Relaxed structures: Na3Li3Zn2NiO6

In Na3Li3Zn2NiO6, every Li atom was replaced by K, Cu or Ag. Each began in the structure of Na3Li3Zn2NiO6, and the atoms and the lattice relaxed within its symmetry.

Na3K3Zn2NiO6 (P31m), spin-polarized, unstable to distortion according to a learned potential, relaxed in PBEsol (VASP):
{"group": "P31m", "cell": {"a": 5.952, "c": 9.698}, "sites": [["K", "3c", 0, 0.3196, 0.7021], ["Na", "3c", 0, 0.655, 0.1678], ["Ni", "1a", 0, 0, 0.3683], ["O", "1a", 0, 0, 0.5413], ["O", "2b", "1/3", "2/3", 0.5789], ["O", "3c", 0, 0.321, 0.288], ["Zn", "2b", "1/3", "2/3", 0.3934]]}

Na3Cu3Zn2NiO6 (P31m), spin-polarized, relaxed in PBEsol (VASP):
{"group": "P31m", "cell": {"a": 5.506, "c": 6.711}, "sites": [["Cu", "3c", 0, 0.2767, 0.6787], ["Na", "3c", 0, 0.6624, 0.0364], ["Ni", "1a", 0, 0, 0.3775], ["O", "1a", 0, 0, 0.8552], ["O", "2b", "1/3", "2/3", 0.689], ["O", "3c", 0, 0.3348, 0.2628], ["Zn", "2b", "1/3", "2/3", 0.3918]]}

Na3Ag3Zn2NiO6 (P31m), spin-polarized, relaxed in PBEsol (VASP):
{"group": "P31m", "cell": {"a": 5.488, "c": 7.542}, "sites": [["Ag", "3c", 0, 0.4085, 0.6641], ["Na", "3c", 0, 0.6498, 0.0415], ["Ni", "1a", 0, 0, 0.3535], ["O", "1a", 0, 0, 0.5893], ["O", "2b", "1/3", "2/3", 0.8648], ["O", "3c", 0, 0.328, 0.2614], ["Zn", "2b", "1/3", "2/3", 0.3772]]}
